Relaxed structures from a DFT study of interstitial H near the interface of pseudomorphic Si on Si0.75Ge0.25(001)

They can include metastable forms and reference structures, such as a clean host or a free molecule. Learned potentials proposed many of the starting structures, and made any amorphous part.

A periodic cell (Ge30HSi210, net moment 1 μB), relaxed in r2SCAN:
241
Lattice="12.287 0 0 0 12.287 0 0 0 32.6992" pbc="T T T"
Si 7.988 0.605 0.69
Si 11.67 1.871 0.695
Si 3.066 3.061 0.713
Si 6.741 4.327 0.693
Ge 10.439 5.527 0.717
Si 1.846 6.747 0.712
Si 5.519 7.999 0.71
Ge 9.205 9.22 0.716
Ge 0.633 10.406 0.694
Si 4.308 11.672 0.718
Si 6.164 6.166 2.049
Ge 0.016 0.027 2.08
Si 3.695 1.228 2.073
Ge 7.38 2.466 2.075
Si 11.073 3.668 2.097
Si 2.433 4.896 2.053
Si 9.843 7.378 2.111
Si 1.244 8.561 2.1
Si 4.905 9.83 2.081
Si 8.555 11.082 2.079
Si 5.523 1.815 3.443
Si 0.613 4.315 3.44
Ge 4.292 5.549 3.421
Si 7.988 6.775 3.419
Si 3.071 9.222 3.449
Si 6.737 10.452 3.442
Si 1.884 0.616 3.45
Si 9.251 3.06 3.457
Si 11.691 7.97 3.457
Ge 10.407 11.677 3.478
Si 6.15 0.006 4.812
Ge 1.227 2.459 4.84
Ge 4.921 3.662 4.848
Ge 8.618 4.926 4.823
Si 0.013 6.135 4.825
Si 3.652 7.389 4.813
Si 7.371 8.601 4.76
Si 11.082 9.803 4.8
Si 2.495 11.077 4.797
Si 9.817 1.258 4.863
Si 7.969 0.65 6.183
Si 11.648 1.845 6.232
Si 3.065 3.08 6.244
Si 6.777 4.295 6.222
Si 10.489 5.516 6.208
Si 1.846 6.747 6.186
Ge 5.54 7.964 6.161
Ge 9.229 9.168 6.163
Ge 0.632 10.465 6.185
Si 4.308 11.725 6.163
Si 1.23 8.58 7.534
Si 0.008 0.031 7.593
Si 3.698 1.24 7.57
Si 7.382 2.466 7.57
Si 11.068 3.688 7.589
Si 2.46 4.925 7.574
Si 6.151 6.118 7.568
Si 9.829 7.317 7.562
Ge 4.938 9.879 7.551
Ge 8.629 11.082 7.562
Si 1.859 0.64 8.93
Si 5.539 1.877 8.917
Si 9.221 3.062 8.94
Si 0.627 4.309 8.943
Si 4.315 5.508 8.917
Si 7.999 6.709 8.904
Ge 11.674 7.99 8.942
Ge 3.045 9.232 8.94
Si 6.787 10.453 8.938
Si 10.481 11.685 8.964
Ge 6.19 0.031 10.3
Si 9.834 1.226 10.301
Si 1.274 2.48 10.29
Si 4.932 3.697 10.294
Si 8.579 4.894 10.286
Si 0.036 6.136 10.317
Ge 3.705 7.34 10.335
Ge 7.412 8.58 10.289
Si 11.066 9.854 10.34
Si 2.414 11.093 10.3
Si 8.036 0.635 11.71
Ge 11.709 1.815 11.671
Si 3.095 3.112 11.653
Si 6.762 4.301 11.672
Ge 10.428 5.562 11.66
Si 1.836 6.74 11.715
Si 5.584 7.936 11.685
Si 9.237 9.245 11.701
Si 0.626 10.442 11.684
Ge 4.277 11.694 11.672
Si 3.682 1.29 13.019
Si 7.404 2.482 13.037
Si 1.254 8.611 13.035
Ge 4.975 9.796 13.049
Ge 11.067 3.694 13.091
Si 2.477 4.915 13.063
Si 6.16 6.12 13.067
Si 9.796 7.406 13.058
Si 8.625 11.073 13.066
Si 0.024 12.243 13.076
Si 1.882 0.642 14.357
Ge 5.543 1.859 14.426
Si 9.188 3.104 14.443
Si 0.66 4.297 14.429
Si 4.308 5.533 14.431
Si 7.981 6.764 14.433
Ge 11.67 8.017 14.421
Si 3.108 9.159 14.392
Si 10.462 11.669 14.428
Si 6.807 10.454 14.452
Si 2.789 11.15 15.547
Ge 9.828 1.24 15.808
Ge 1.255 2.44 15.82
Si 4.923 3.72 15.815
Si 8.589 4.933 15.806
Ge 0.007 6.121 15.829
Si 3.68 7.36 15.807
Si 7.345 8.59 15.799
Si 10.956 9.83 15.819
Si 6.193 12.284 15.81
H 1.51 10.779 16.475
Si 7.984 0.612 17.196
Si 11.672 1.847 17.203
Si 3.111 3.088 17.188
Si 6.758 4.315 17.169
Si 10.412 5.512 17.189
Si 1.864 6.759 17.192
Si 5.511 7.983 17.157
Si 9.157 9.195 17.179
Si 4.375 11.691 17.165
Si 0.258 10.338 17.435
Si 3.687 1.227 18.521
Si 7.361 2.464 18.527
Si 11.042 3.683 18.545
Si 2.458 4.913 18.543
Si 6.132 6.149 18.526
Si 9.813 7.363 18.532
Si 4.899 9.82 18.518
Si 8.579 11.049 18.539
Si 12.224 0.032 18.606
Si 1.202 8.548 18.591
Si 1.842 0.611 19.883
Si 5.522 1.841 19.884
Si 9.196 3.067 19.893
Si 0.604 4.299 19.887
Si 4.297 5.532 19.889
Si 7.971 6.757 19.886
Si 11.64 7.954 19.916
Si 3.061 9.223 19.885
Si 6.734 10.439 19.886
Si 10.392 11.675 19.927
Si 1.216 2.454 21.235
Si 4.903 3.684 21.237
Si 8.584 4.911 21.24
Si 3.673 7.374 21.236
Si 7.356 8.599 21.239
Si 11.04 9.821 21.247
Si 2.445 11.059 21.242
Si 6.128 12.285 21.238
Si 9.788 1.233 21.268
Si 12.264 6.12 21.263
Si 7.955 0.613 22.61
Si 11.656 1.839 22.59
Si 3.058 3.072 22.587
Si 6.744 4.295 22.592
Si 10.421 5.513 22.605
Si 1.829 6.756 22.59
Si 5.514 7.986 22.59
Si 9.198 9.21 22.597
Si 0.598 10.441 22.591
Si 4.287 11.674 22.59
Si 3.671 1.23 23.941
Si 11.041 3.674 23.95
Si 2.445 4.914 23.94
Si 6.13 6.141 23.941
Si 9.815 7.365 23.945
Si 1.216 8.599 23.941
Si 4.903 9.829 23.94
Si 8.586 11.055 23.948
Si 12.272 12.285 23.941
Si 7.35 2.456 23.953
Si 1.829 0.615 25.29
Si 5.509 1.843 25.298
Si 9.2 3.061 25.299
Si 0.602 4.3 25.291
Si 4.288 5.527 25.291
Si 7.974 6.752 25.293
Si 11.66 7.984 25.291
Si 3.06 9.216 25.29
Si 6.744 10.44 25.296
Si 10.432 11.671 25.294
Si 1.219 2.459 26.644
Si 4.901 3.686 26.645
Si 8.588 4.908 26.645
Si 12.276 6.142 26.644
Si 3.676 7.372 26.638
Si 7.363 8.596 26.643
Si 11.049 9.828 26.643
Si 2.448 11.06 26.64
Si 6.13 12.285 26.644
Si 9.818 1.224 26.651
Si 7.973 0.61 27.996
Si 11.665 1.845 27.997
Si 3.062 3.073 27.996
Si 6.745 4.295 27.995
Si 10.432 5.524 27.993
Si 1.836 6.759 27.991
Si 5.52 7.981 27.988
Si 9.206 9.214 27.994
Si 0.608 10.444 27.991
Si 4.288 11.672 27.995
Si -0.001 0.001 29.342
Si 3.679 1.232 29.347
Si 7.36 2.453 29.348
Si 2.452 4.919 29.343
Si 6.129 6.139 29.342
Si 9.818 7.368 29.339
Si 1.227 8.604 29.342
Si 4.911 9.825 29.336
Si 8.593 11.058 29.346
Si 11.052 3.687 29.351
Si 1.84 0.614 30.698
Si 5.52 1.843 30.705
Si 9.204 3.067 30.696
Si 0.616 4.304 30.695
Si 4.29 5.53 30.702
Si 7.971 6.757 30.687
Si 11.666 7.981 30.681
Si 3.076 9.21 30.692
Si 6.748 10.443 30.692
Si 10.443 11.679 30.688
Si 1.229 2.461 32.047
Si 8.572 4.912 32.032
Si 0.017 6.155 32.039
Si 7.341 8.594 32.036
Si 11.053 9.826 32.014
Si 2.493 11.062 32.034
Si 9.831 1.229 32.052
Si 4.9 3.687 32.056
Si 3.682 7.372 32.059
Si 6.141 12.283 32.051

A periodic cell (Ge30HSi210, net moment 1 μB), relaxed in r2SCAN:
241
Lattice="12.287 0 0 0 12.287 0 0 0 32.6992" pbc="T T T"
Si 7.989 0.605 0.691
Si 11.672 1.871 0.696
Si 3.067 3.062 0.714
Si 6.743 4.327 0.693
Ge 10.441 5.527 0.717
Si 1.848 6.748 0.712
Si 5.522 8 0.709
Ge 9.207 9.22 0.717
Ge 0.636 10.406 0.694
Si 4.31 11.673 0.717
Si 6.162 6.166 2.049
Ge 0.014 0.026 2.081
Si 3.693 1.227 2.074
Ge 7.378 2.466 2.076
Si 11.071 3.668 2.099
Si 2.43 4.897 2.055
Si 9.841 7.377 2.113
Si 1.242 8.56 2.102
Si 4.903 9.829 2.081
Si 8.552 11.08 2.081
Si 5.52 1.814 3.445
Si 0.608 4.316 3.443
Ge 4.288 5.548 3.423
Si 7.984 6.773 3.422
Si 6.733 10.449 3.446
Si 1.881 0.616 3.451
Si 9.247 3.058 3.46
Si 11.688 7.969 3.46
Si 3.068 9.221 3.45
Ge 10.403 11.676 3.481
Si 6.143 0.003 4.814
Ge 1.22 2.458 4.842
Ge 8.61 4.923 4.828
Si 0.003 6.135 4.831
Si 3.645 7.387 4.816
Si 7.362 8.596 4.766
Si 11.073 9.8 4.804
Si 2.488 11.076 4.8
Si 9.81 1.255 4.867
Ge 4.913 3.66 4.851
Si 7.96 0.646 6.188
Si 11.641 1.843 6.234
Si 3.057 3.078 6.248
Si 6.767 4.292 6.227
Si 10.476 5.516 6.216
Si 1.838 6.745 6.19
Ge 5.529 7.958 6.17
Ge 9.219 9.165 6.168
Ge 0.624 10.462 6.188
Si 4.299 11.722 6.167
Si 1.218 8.578 7.539
Si 12.283 0.027 7.597
Si 3.686 1.236 7.574
Si 7.368 2.462 7.575
Si 11.058 3.684 7.592
Si 2.45 4.922 7.578
Si 6.136 6.109 7.58
Si 9.81 7.316 7.575
Ge 4.924 9.875 7.556
Ge 8.614 11.077 7.569
Si 1.847 0.634 8.934
Si 5.523 1.87 8.925
Si 9.208 3.059 8.94
Si 0.616 4.305 8.946
Si 4.3 5.497 8.932
Si 7.975 6.711 8.922
Ge 11.66 7.988 8.948
Ge 3.031 9.229 8.946
Si 6.769 10.451 8.947
Si 10.468 11.682 8.967
Ge 6.166 0.024 10.312
Si 9.816 1.222 10.301
Si 1.26 2.474 10.293
Si 4.91 3.68 10.314
Si 8.564 4.888 10.289
Si 0.022 6.131 10.321
Ge 3.689 7.336 10.343
Ge 7.377 8.583 10.315
Si 11.05 9.852 10.346
Si 2.396 11.087 10.31
Si 8.017 0.633 11.71
Ge 11.691 1.811 11.666
Si 3.07 3.084 11.678
Si 6.749 4.293 11.676
Ge 10.413 5.56 11.663
Si 1.822 6.735 11.718
Si 5.543 7.947 11.722
Si 9.217 9.244 11.705
Si 0.607 10.438 11.694
Ge 4.255 11.683 11.691
Si 7.385 2.473 13.043
Si 1.246 8.603 13.04
Si 3.643 1.257 13.058
Ge 11.052 3.689 13.088
Si 2.469 4.908 13.062
Si 6.152 6.115 13.068
Si 9.784 7.405 13.06
Ge 4.912 9.798 13.107
Si 8.597 11.072 13.066
Si 0.006 12.249 13.076
Si 1.844 0.586 14.414
Ge 5.523 1.841 14.434
Si 9.173 3.101 14.442
Si 0.649 4.291 14.421
Si 4.308 5.521 14.424
Si 7.972 6.764 14.435
Ge 11.658 8.021 14.418
Si 10.438 11.669 14.416
Si 3.033 9.185 14.471
Si 6.784 10.451 14.459
Ge 9.801 1.233 15.806
Ge 1.237 2.44 15.812
Si 4.915 3.71 15.816
Si 8.582 4.932 15.804
Ge 12.286 6.115 15.816
Si 3.682 7.339 15.8
Si 7.363 8.598 15.805
Si 11.019 9.865 15.811
Si 2.433 11.054 15.796
Si 6.129 12.258 15.825
Si 0.566 10.505 17.143
Si 7.946 0.6 17.191
Si 11.656 1.858 17.197
Si 3.106 3.065 17.184
Si 6.753 4.311 17.166
Si 10.41 5.518 17.18
Si 1.875 6.694 17.174
Si 5.516 7.986 17.16
Si 9.199 9.217 17.164
Si 4.279 11.649 17.166
H 2.584 9.06 17.438
Si 1.362 8.653 18.431
Si 12.273 0.023 18.541
Si 3.699 1.216 18.522
Si 7.364 2.463 18.523
Si 11.046 3.694 18.539
Si 2.47 4.884 18.548
Si 6.148 6.152 18.52
Si 9.838 7.381 18.516
Si 4.918 9.824 18.537
Si 8.599 11.055 18.531
Si 1.849 0.619 19.877
Si 5.531 1.842 19.883
Si 9.207 3.069 19.882
Si 0.613 4.296 19.884
Si 4.312 5.532 19.885
Si 7.993 6.766 19.875
Si 11.693 7.994 19.852
Si 3.107 9.229 19.933
Si 6.764 10.444 19.88
Si 10.439 11.676 19.882
Si 6.151 0.001 21.233
Si 9.826 1.23 21.236
Si 1.23 2.456 21.235
Si 4.92 3.687 21.235
Si 8.603 4.92 21.227
Si 0.015 6.155 21.217
Si 7.379 8.603 21.232
Si 11.074 9.83 21.217
Si 3.697 7.366 21.252
Si 2.463 11.075 21.25
Si 7.989 0.614 22.588
Si 11.673 1.843 22.583
Si 3.074 3.076 22.584
Si 6.764 4.302 22.585
Si 10.452 5.537 22.57
Si 1.847 6.759 22.588
Si 5.543 7.987 22.592
Si 9.228 9.213 22.575
Si 0.616 10.449 22.586
Si 4.311 11.683 22.591
Si -0.001 0.003 23.938
Si 3.692 1.237 23.939
Si 7.378 2.459 23.937
Si 11.064 3.692 23.929
Si 2.459 4.916 23.937
Si 6.152 6.142 23.94
Si 9.838 7.373 23.931
Si 1.232 8.605 23.936
Si 4.921 9.833 23.936
Si 8.61 11.056 23.933
Si 1.846 0.619 25.286
Si 5.534 1.848 25.289
Si 9.222 3.075 25.284
Si 0.616 4.303 25.287
Si 4.304 5.531 25.285
Si 7.997 6.757 25.287
Si 11.677 7.988 25.287
Si 3.077 9.22 25.284
Si 6.765 10.444 25.285
Si 10.447 11.675 25.291
Si 6.147 0.001 26.636
Si 9.833 1.233 26.641
Si 1.231 2.461 26.639
Si 4.918 3.689 26.638
Si 8.605 4.913 26.64
Si 0.002 6.145 26.64
Si 3.689 7.375 26.634
Si 7.379 8.601 26.636
Si 11.062 9.831 26.64
Si 2.462 11.063 26.636
Si 7.987 0.617 27.989
Si 11.677 1.847 27.993
Si 3.076 3.075 27.989
Si 6.759 4.3 27.99
Si 10.446 5.527 27.991
Si 1.848 6.762 27.987
Si 5.534 7.985 27.982
Si 9.219 9.218 27.991
Si 0.62 10.447 27.987
Si 4.303 11.675 27.989
Si 0.007 0.002 29.339
Si 3.689 1.233 29.343
Si 7.369 2.456 29.344
Si 11.061 3.688 29.349
Si 2.462 4.92 29.339
Si 6.139 6.143 29.338
Si 9.827 7.37 29.337
Si 1.235 8.605 29.339
Si 4.921 9.827 29.332
Si 8.603 11.063 29.342
Si 1.848 0.616 30.694
Si 5.527 1.845 30.702
Si 9.211 3.069 30.694
Si 0.624 4.305 30.693
Si 4.298 5.532 30.699
Si 7.979 6.76 30.686
Si 11.674 7.983 30.68
Si 3.085 9.211 30.689
Si 6.756 10.447 30.688
Si 10.45 11.681 30.687
Si 1.233 2.461 32.047
Si 8.575 4.912 32.031
Si 0.021 6.155 32.038
Si 7.345 8.596 32.034
Si 11.057 9.827 32.014
Si 2.497 11.063 32.032
Si 6.144 12.285 32.05
Si 9.834 1.23 32.051
Si 4.904 3.689 32.056
Si 3.686 7.373 32.058

A periodic cell (Ge30HSi210, net moment 1 μB), relaxed in r2SCAN:
241
Lattice="12.287 0 0 0 12.287 0 0 0 32.6992" pbc="T T T"
Si 7.988 0.6 0.689
Si 11.671 1.867 0.694
Si 3.066 3.057 0.712
Si 6.742 4.323 0.691
Ge 10.439 5.522 0.715
Si 1.846 6.744 0.71
Si 5.52 7.995 0.707
Ge 9.205 9.216 0.715
Ge 0.634 10.402 0.692
Si 4.308 11.669 0.716
Si 6.161 6.161 2.047
Ge 0.011 0.022 2.079
Si 3.691 1.223 2.072
Ge 7.376 2.461 2.074
Si 11.069 3.663 2.096
Si 2.428 4.892 2.053
Si 9.839 7.373 2.111
Si 1.24 8.556 2.1
Si 4.901 9.825 2.079
Si 8.55 11.076 2.079
Si 1.879 0.611 3.45
Si 5.518 1.81 3.443
Si 0.606 4.311 3.441
Ge 4.286 5.544 3.421
Si 7.983 6.769 3.42
Si 3.066 9.217 3.449
Si 6.731 10.445 3.443
Si 9.245 3.054 3.457
Si 11.685 7.964 3.458
Ge 10.401 11.671 3.478
Si 6.141 -0.001 4.812
Ge 1.218 2.453 4.841
Ge 4.911 3.656 4.848
Ge 8.608 4.919 4.825
Si 0.002 6.13 4.829
Si 3.643 7.383 4.815
Si 7.36 8.592 4.764
Si 11.071 9.795 4.802
Si 2.485 11.071 4.798
Si 9.807 1.251 4.864
Si 7.957 0.643 6.184
Si 11.638 1.838 6.232
Si 3.055 3.073 6.245
Si 6.765 4.288 6.224
Si 10.475 5.511 6.214
Si 1.836 6.741 6.189
Ge 5.527 7.954 6.168
Ge 9.216 9.161 6.167
Ge 0.621 10.458 6.186
Si 4.297 11.718 6.165
Si 1.215 8.573 7.538
Si 12.28 0.023 7.596
Si 3.684 1.232 7.572
Si 7.365 2.458 7.571
Si 11.054 3.678 7.59
Si 2.448 4.917 7.576
Si 6.134 6.105 7.577
Si 9.809 7.31 7.572
Ge 4.922 9.871 7.553
Ge 8.612 11.074 7.566
Si 1.844 0.631 8.933
Si 5.522 1.867 8.922
Si 9.203 3.054 8.939
Si 0.614 4.298 8.942
Si 4.298 5.492 8.93
Si 7.974 6.704 8.919
Ge 11.656 7.983 8.947
Ge 3.029 9.224 8.943
Si 6.768 10.447 8.943
Si 10.465 11.679 8.967
Ge 6.166 0.022 10.308
Si 9.811 1.22 10.3
Si 1.257 2.47 10.293
Si 4.907 3.676 10.313
Si 8.559 4.881 10.291
Si 0.019 6.123 10.314
Ge 3.688 7.331 10.34
Ge 7.379 8.578 10.306
Si 11.045 9.848 10.345
Si 2.394 11.083 10.307
Si 8.014 0.628 11.713
Ge 11.685 1.811 11.665
Si 3.068 3.082 11.679
Si 6.742 4.286 11.681
Ge 10.411 5.552 11.658
Si 1.818 6.726 11.71
Si 5.548 7.941 11.712
Si 9.213 9.241 11.706
Si 0.605 10.434 11.691
Ge 4.255 11.682 11.684
Si 1.239 8.592 13.03
Si 3.641 1.251 13.055
Si 7.38 2.465 13.05
Ge 11.051 3.687 13.092
Si 2.464 4.905 13.063
Si 6.148 6.115 13.069
Si 9.785 7.398 13.052
Ge 4.923 9.795 13.088
Si 8.594 11.07 13.074
Si 12.28 12.244 13.07
Si 1.832 0.587 14.4
Ge 5.511 1.834 14.445
Si 9.17 3.094 14.446
Si 0.647 4.293 14.427
Si 4.3 5.528 14.427
Si 7.978 6.756 14.428
Ge 11.654 8.013 14.414
Si 3.046 9.174 14.434
Si 10.437 11.656 14.425
Si 6.776 10.447 14.467
Si 2.419 11.031 15.736
Ge 9.797 1.224 15.806
Ge 1.236 2.437 15.813
Si 4.916 3.719 15.813
Si 8.591 4.93 15.805
Ge 0.017 6.126 15.823
Si 3.689 7.359 15.801
Si 7.381 8.591 15.796
Si 11.034 9.852 15.819
Si 6.117 12.251 15.839
Si 5.546 7.965 17.144
Si 0.606 10.452 17.141
Si 7.939 0.588 17.199
Si 11.658 1.842 17.201
Si 3.1 3.106 17.18
Si 6.761 4.304 17.166
Si 10.422 5.514 17.18
Si 1.875 6.768 17.192
Si 9.208 9.207 17.164
Si 4.158 11.617 17.257
H 2.912 11.182 18.203
Si 0.017 0 18.523
Si 3.702 1.288 18.543
Si 7.375 2.461 18.525
Si 11.054 3.688 18.538
Si 2.465 4.926 18.541
Si 6.151 6.138 18.524
Si 9.836 7.372 18.522
Si 1.247 8.621 18.513
Si 4.961 9.773 18.54
Si 8.608 11.045 18.532
Si 1.858 0.636 19.876
Si 5.548 1.855 19.891
Si 9.216 3.067 19.883
Si 0.616 4.305 19.882
Si 4.311 5.53 19.887
Si 7.993 6.758 19.877
Si 11.688 7.99 19.865
Si 3.095 9.206 19.879
Si 6.78 10.432 19.89
Si 10.458 11.669 19.873
Si 9.834 1.222 21.229
Si 1.224 2.462 21.237
Si 4.92 3.69 21.242
Si 8.602 4.913 21.23
Si 0.005 6.149 21.227
Si 3.687 7.366 21.241
Si 7.38 8.59 21.242
Si 11.067 9.826 21.225
Si 2.475 11.064 21.216
Si 6.15 12.282 21.23
Si 7.992 0.607 22.581
Si 11.671 1.844 22.584
Si 3.071 3.073 22.584
Si 6.764 4.301 22.589
Si 10.448 5.529 22.578
Si 1.845 6.753 22.588
Si 5.532 7.982 22.588
Si 9.226 9.211 22.584
Si 0.627 10.445 22.57
Si 4.306 11.673 22.582
Si 3.689 1.229 23.932
Si 7.378 2.452 23.933
Si 11.059 3.686 23.935
Si 2.458 4.912 23.939
Si 6.148 6.143 23.941
Si 9.836 7.368 23.935
Si 1.234 8.603 23.93
Si 4.92 9.829 23.933
Si 8.607 11.054 23.935
Si 0.005 12.285 23.928
Si 1.845 0.614 25.282
Si 5.532 1.84 25.282
Si 9.217 3.069 25.286
Si 0.615 4.298 25.288
Si 4.303 5.527 25.286
Si 7.993 6.755 25.288
Si 11.679 7.986 25.284
Si 3.076 9.216 25.282
Si 6.762 10.441 25.285
Si 10.45 11.671 25.284
Si 9.834 1.226 26.638
Si 1.23 2.456 26.638
Si 4.917 3.682 26.635
Si 8.601 4.909 26.639
Si 0.002 6.142 26.638
Si 3.688 7.372 26.633
Si 7.377 8.598 26.636
Si 11.062 9.828 26.637
Si 2.46 11.059 26.633
Si 6.145 12.284 26.635
Si 7.986 0.611 27.986
Si 11.676 1.843 27.991
Si 3.076 3.07 27.987
Si 6.756 4.294 27.989
Si 10.444 5.523 27.988
Si 1.847 6.758 27.986
Si 5.532 7.981 27.982
Si 9.218 9.215 27.989
Si 0.619 10.443 27.985
Si 4.301 11.671 27.988
Si 3.688 1.229 29.341
Si 7.368 2.451 29.341
Si 11.059 3.684 29.346
Si 2.461 4.915 29.336
Si 6.136 6.138 29.336
Si 9.825 7.366 29.335
Si 1.234 8.601 29.337
Si 4.919 9.823 29.331
Si 8.601 11.058 29.34
Si 0.006 12.285 29.338
Si 1.846 0.612 30.693
Si 5.526 1.84 30.7
Si 9.21 3.065 30.692
Si 0.623 4.301 30.691
Si 4.296 5.528 30.697
Si 7.977 6.755 30.683
Si 11.672 7.979 30.677
Si 3.083 9.207 30.688
Si 6.754 10.442 30.687
Si 10.449 11.677 30.686
Si 9.833 1.226 32.049
Si 1.231 2.456 32.045
Si 8.574 4.908 32.028
Si 0.019 6.151 32.035
Si 7.343 8.591 32.032
Si 11.055 9.822 32.012
Si 2.495 11.058 32.031
Si 6.143 12.28 32.048
Si 4.902 3.684 32.053
Si 3.683 7.369 32.056
